Relaxed structures from a DFT study of SiH3Cl adsorbed on Si-terminated Mo3Si(110)

They can include metastable forms and reference structures, such as a clean host or a free molecule. Learned potentials proposed many of the starting structures, and made any amorphous part.

A slab (ClH3Mo48Si25), relaxed in rev-vdW-DF2 with the first 32 atoms held:
77
Lattice="11.9807 0 0 -3.9936 11.2955 0 0 0 22.5" pbc="T T F"
Si 5.99 0 6
Si 9.984 1.412 6
Si 1.997 2.824 6
Si 5.99 4.236 6
Si -1.997 5.648 6
Si 1.997 7.06 6
Si 5.99 8.472 6
Si -1.997 9.884 6
Mo 0.499 0.706 6.865
Mo 3.494 0.706 6.865
Mo -0.499 3.53 6.865
Mo 8.486 3.53 6.865
Mo 4.493 6.354 6.865
Mo 7.488 6.354 6.865
Mo 0.499 9.178 6.865
Mo 3.494 9.178 6.865
Mo 7.987 0.706 7.729
Mo 5.99 2.118 7.729
Mo 3.994 3.53 7.729
Mo 1.997 4.942 7.729
Mo 0 6.354 7.729
Mo -1.997 7.766 7.729
Mo 7.987 9.178 7.729
Mo 5.99 10.589 7.729
Mo 1.498 2.118 8.594
Mo 10.483 2.118 8.594
Mo 6.489 4.942 8.594
Mo 9.485 4.942 8.594
Mo 2.496 7.766 8.594
Mo 5.491 7.766 8.594
Mo -1.498 10.589 8.594
Mo 1.498 10.589 8.594
Si 0.007 0.005 9.426
Si 3.986 1.404 9.444
Si 7.988 2.836 9.438
Si 0 4.223 9.437
Si 3.998 5.653 9.441
Si 7.98 7.054 9.426
Si 0.018 8.48 9.441
Si 3.975 9.875 9.44
Mo 9.417 0.616 10.313
Mo 6.513 0.807 10.322
Mo 5.407 3.467 10.307
Mo 2.577 3.59 10.32
Mo 1.471 6.252 10.321
Mo -1.43 6.441 10.314
Mo -2.554 9.09 10.319
Mo 6.547 9.264 10.318
Mo -0.022 2.094 11.142
Mo 9.983 3.529 11.149
Mo 8.005 4.963 11.144
Mo 1.992 0.687 11.16
Mo 5.993 6.369 11.161
Mo 3.998 7.775 11.167
Mo 1.997 9.178 11.174
Mo -0.006 10.58 11.17
Mo 7.548 2.204 12.076
Mo 0.435 4.855 12.076
Mo 8.442 7.701 12.102
Mo -0.447 7.816 12.119
Mo 4.437 10.538 12.116
Mo 7.531 10.652 12.103
Mo 4.401 2.044 12.258
Mo 3.593 5.028 12.252
Si 1.968 2.874 12.643
Si 6.017 4.183 12.632
Si 6.03 0.083 12.699
Si 9.932 1.345 12.683
Si -1.946 5.712 12.687
Si 1.954 6.982 12.695
Si 6.032 8.543 12.692
Si -2.04 9.811 12.693
H 4.494 1.946 14.077
H 3.45 5.132 14.061
Si 3.955 3.534 14.361
H 2.882 3.24 15.355
Cl 5.563 4.02 15.673

A slab (ClH3Mo48Si25), relaxed in rev-vdW-DF2 with the first 32 atoms held:
77
Lattice="11.9807 0 0 -3.9936 11.2955 0 0 0 22.5" pbc="T T F"
Si 5.99 0 6
Si 9.984 1.412 6
Si 1.997 2.824 6
Si 5.99 4.236 6
Si -1.997 5.648 6
Si 1.997 7.06 6
Si 5.99 8.472 6
Si -1.997 9.884 6
Mo 0.499 0.706 6.865
Mo 3.494 0.706 6.865
Mo -0.499 3.53 6.865
Mo 8.486 3.53 6.865
Mo 4.493 6.354 6.865
Mo 7.488 6.354 6.865
Mo 0.499 9.178 6.865
Mo 3.494 9.178 6.865
Mo 7.987 0.706 7.729
Mo 5.99 2.118 7.729
Mo 3.994 3.53 7.729
Mo 1.997 4.942 7.729
Mo 0 6.354 7.729
Mo -1.997 7.766 7.729
Mo 7.987 9.178 7.729
Mo 5.99 10.589 7.729
Mo 1.498 2.118 8.594
Mo 10.483 2.118 8.594
Mo 6.489 4.942 8.594
Mo 9.485 4.942 8.594
Mo 2.496 7.766 8.594
Mo 5.491 7.766 8.594
Mo -1.498 10.589 8.594
Mo 1.498 10.589 8.594
Si 0.018 0.008 9.442
Si 3.979 1.405 9.434
Si 7.997 2.833 9.428
Si -0.005 4.233 9.444
Si 3.994 5.663 9.44
Si 7.983 7.048 9.434
Si 3.985 9.876 9.429
Si 0.012 8.474 9.452
Mo 9.43 0.623 10.317
Mo 6.551 0.794 10.316
Mo 5.426 3.443 10.312
Mo 2.529 3.63 10.316
Mo 1.415 6.285 10.33
Mo -1.42 6.42 10.308
Mo -2.517 9.076 10.32
Mo 6.553 9.27 10.312
Mo 7.971 4.926 11.145
Mo 4.005 7.784 11.146
Mo 1.999 0.707 11.165
Mo -0.001 2.117 11.168
Mo 9.983 3.526 11.164
Mo 5.986 6.356 11.15
Mo 2.001 9.192 11.163
Mo 0.015 10.608 11.153
Mo 4.455 2.066 12.114
Mo 7.535 2.187 12.095
Mo 3.547 5.027 12.086
Mo 8.403 7.686 12.059
Mo 4.449 10.532 12.104
Mo 7.532 10.648 12.115
Mo 0.404 4.815 12.199
Mo -0.398 7.858 12.287
Si -2.007 5.746 12.634
Si 6.035 0.068 12.691
Si 9.941 1.348 12.692
Si 2.066 2.879 12.675
Si 5.937 4.176 12.683
Si 2.005 7.012 12.668
Si 6.028 8.541 12.684
Si -2.049 9.822 12.674
H -0.722 8.523 13.921
Si -0.208 6.956 14.658
Cl 0.266 4.767 14.8
H -1.418 6.941 15.54
H 0.941 7.417 15.498
